Relaxed structures: Pm-3m PrCd(110) on F-43m BP(110)

2 cells of PrCd(110) on 3 of BP(110), with [1-10] along [1-1-2]; the film is strained by +1.8% and +1.8% in the plane and −1.7% along its normal. The learned potential PET-MAD placed the film on the substrate, for up to three pairs of terminations. DFT then relaxed up to 6 Å on each side of the interface, with the rest of the substrate held and the rest of the film rigid, and the same atoms of each slab alone.

The interface (42 B, 10 Cd, 42 P and 10 Pr atoms), relaxed in r2SCAN+rVV10:
104
Lattice="3.201 4.527 0 -6.4021 4.527 0 0 0 48" pbc="T T F"
P 0 1.087 6.928
P -3.201 5.614 6.928
P 0 5.614 6.928
B -1.599 2.029 7.398
B -4.801 6.556 7.398
B -1.599 6.556 7.398
B 0 0.004 8.646
B -3.201 4.531 8.646
B 0 4.531 8.646
P -4.801 3.427 8.669
P -1.6 3.427 8.669
P 1.601 3.427 8.669
P 0.001 1.128 10.266
B -1.599 2.262 10.279
P -3.2 5.655 10.266
P 0.001 5.655 10.266
B -4.801 6.789 10.279
B -1.6 6.789 10.279
B 0 0 11.873
P -4.802 3.395 11.873
P -1.601 3.395 11.873
P 1.601 3.395 11.873
B -3.201 4.527 11.873
B 0 4.527 11.873
P 0 1.132 13.473
B -1.6 2.264 13.473
B 1.6 2.263 13.473
P -3.201 5.659 13.473
P 0 5.659 13.473
B -1.601 6.79 13.473
B 0 0 15.074
P -4.802 3.395 15.074
P -1.601 3.395 15.074
P 1.601 3.395 15.074
B -3.201 4.527 15.074
B 0 4.527 15.074
P 0 1.132 16.674
B -1.6 2.264 16.674
B 1.6 2.263 16.674
P -3.201 5.659 16.674
P 0 5.659 16.674
B -1.601 6.79 16.674
B 0 0 18.275
P -4.802 3.395 18.275
P -1.601 3.395 18.275
P 1.601 3.395 18.275
B -3.201 4.527 18.275
B 0 4.527 18.275
P 0 1.132 19.875
B -1.6 2.264 19.875
B 1.6 2.263 19.875
P -3.201 5.659 19.875
P 0 5.659 19.875
B -1.601 6.79 19.875
B 0 0 21.476
P -4.802 3.395 21.476
P -1.601 3.395 21.476
P 1.601 3.395 21.476
B -3.201 4.527 21.476
B 0 4.527 21.476
P 0.007 1.133 23.082
B -1.595 2.259 23.076
P -3.201 5.657 23.072
P 0.001 5.66 23.087
B -4.798 6.792 23.07
B -1.601 6.788 23.081
P -1.598 3.389 24.681
P 1.605 3.397 24.675
B -6.399 4.525 24.685
B -3.197 4.516 24.654
B 0.002 4.523 24.689
P -1.599 7.919 24.698
B -4.793 6.78 26.249
P 0.012 1.157 26.298
B -1.599 2.243 26.271
P -3.21 5.644 26.252
P 0.003 5.643 26.325
B -1.606 6.754 26.288
B -3.215 4.428 27.716
B -3.186 9.014 27.788
P -1.599 3.386 27.893
P 1.662 3.36 27.87
B 0.018 4.506 27.907
P -4.797 3.392 27.956
Cd 0.719 6.149 29.732
Pr -2.565 5.671 29.798
Pr 0.256 3.083 30.298
Cd -6.083 4.451 30.265
Pr -1.148 7.428 32.602
Cd -4.344 6.242 32.716
Cd -1.363 4.169 32.863
Pr 1.967 5.19 32.882
Pr 0.371 3.034 35.474
Pr -2.83 5.297 35.474
Cd 0.371 6.429 35.474
Cd -2.83 8.692 35.474
Pr 1.975 5.297 38.144
Pr -1.226 7.56 38.144
Cd -1.224 4.171 38.352
Cd -4.425 6.435 38.352
Cd 0.377 6.432 40.807
Cd -2.824 8.695 40.807
Pr 0.374 3.036 40.983
Pr -2.827 5.3 40.983

The strained slab of Pm-3m PrCd(110) alone (10 Cd and 10 Pr atoms), relaxed in r2SCAN+rVV10:
20
Lattice="3.201 4.527 0 -6.4021 4.527 0 0 0 25.6" pbc="T T F"
Pr 0.206 3.225 7.53
Pr -2.995 5.488 7.53
Cd 0.207 6.62 7.458
Cd -2.994 8.883 7.458
Cd -1.393 4.358 10.112
Pr 1.808 5.489 10.086
Cd -4.594 6.621 10.112
Pr -1.393 7.752 10.086
Pr 0.204 3.222 12.797
Pr -2.997 5.485 12.797
Cd 0.204 6.617 12.797
Cd -2.997 8.88 12.797
Pr 1.808 5.485 15.467
Pr -1.393 7.748 15.467
Cd -1.391 4.36 15.676
Cd -4.592 6.623 15.676
Cd 0.21 6.62 18.131
Cd -2.991 8.883 18.131
Pr 0.207 3.224 18.307
Pr -2.994 5.488 18.307
